Relaxed structures from a DFT study of gaseous Co(CO)2(NO)(NCMe); name: (acetonitrile)dicarbonyl(nitrosyl)cobalt

They can include metastable forms and fragments. An ion may have rearranged or come apart. Learned potentials proposed many of the starting structures.

The neutral form of Co(CO)2(NO)(NCMe) (4 C, 1 Co, 3 H, 2 N and 3 O atoms, singlet), relaxed in ωB97X-D3(BJ):
13
pbc="F F F"
Co 1.062 0.45 -1.107
C 0.629 -0.712 -2.472
O 0.427 -1.412 -3.349
C 0.308 2.037 -1.666
O -0.091 3.035 -2.048
N 2.689 0.49 -0.583
O 3.827 0.541 -0.3
C -1.762 -0.882 2.295
C -0.914 -0.455 1.183
N -0.246 -0.12 0.315
H -2.254 -1.832 2.043
H -2.528 -0.119 2.493
H -1.147 -1.021 3.195

The cation of Co(CO)2(NO)(NCMe) (4 C, 1 Co, 3 H, 2 N and 3 O atoms, charge +1, doublet), relaxed in ωB97X-D3(BJ):
13
pbc="F F F"
Co 1.158 0.347 -0.803
C 0.749 -0.759 -2.355
O 0.516 -1.384 -3.261
C 0.517 2.078 -1.497
O 0.108 3.047 -1.893
N 2.956 0.644 -0.758
O 3.974 0.744 -1.253
C -1.994 -0.924 2.311
C -1.017 -0.517 1.308
N -0.251 -0.198 0.518
H -1.883 -1.999 2.511
H -3.008 -0.722 1.936
H -1.824 -0.357 3.238

The anion of Co(CO)2(NO)(NCMe) (4 C, 1 Co, 3 H, 2 N and 3 O atoms, charge -1, doublet), relaxed in ωB97X-D3(BJ):
13
pbc="F F F"
Co 0.934 0.369 -1.149
C 0.927 -0.795 -2.474
O 1.013 -1.515 -3.389
C 0.466 1.826 -2.026
O 0.257 2.788 -2.654
N 2.409 0.445 -0.061
O 3.599 0.664 -0.1
C -1.903 -0.749 2.342
C -0.997 -0.394 1.249
N -0.294 -0.116 0.383
H -2.839 -1.163 1.941
H -2.139 0.142 2.944
H -1.434 -1.5 2.994

The neutral form of Co(CO)2(NCMe) (4 C, 1 Co, 3 H, 1 N and 2 O atoms, doublet), relaxed in ωB97X-D3(BJ):
11
pbc="F F F"
Co 1.382 0.158 -1.148
C 2.448 -1.265 -1.381
O 3.17 -2.134 -1.577
C 1.622 1.727 -1.982
O 1.834 2.702 -2.547
C -2.12 -0.239 1.754
C -1.005 -0.112 0.823
N -0.128 -0.014 0.092
H -2.603 0.729 1.893
H -2.845 -0.951 1.357
H -1.754 -0.602 2.715

The cation of Co(CO)2(NCMe) (4 C, 1 Co, 3 H, 1 N and 2 O atoms, charge +1, triplet), relaxed in ωB97X-D3(BJ):
11
pbc="F F F"
Co 1.432 -0.402 -0.802
C 3.341 -0.607 -0.931
O 4.452 -0.731 -1.018
C 0.86 -0.995 -2.576
O 0.524 -1.335 -3.59
C -2.153 0.81 1.769
C -1.024 0.424 0.939
N -0.136 0.118 0.283
H -1.821 0.909 2.805
H -2.547 1.765 1.417
H -2.927 0.044 1.702

The anion of Co(CO)2(NCMe) (4 C, 1 Co, 3 H, 1 N and 2 O atoms, charge -1, singlet), relaxed in ωB97X-D3(BJ):
11
pbc="F F F"
Co 1.365 -0.278 -0.939
C 2.367 -1.653 -0.768
O 3.136 -2.54 -0.763
C 1.939 0.751 -2.178
O 2.445 1.356 -3.048
C -2.272 0.469 1.556
C -1.089 0.242 0.735
N -0.146 0.046 0.092
H -2.088 1.293 2.249
H -3.127 0.736 0.928
H -2.531 -0.422 2.137
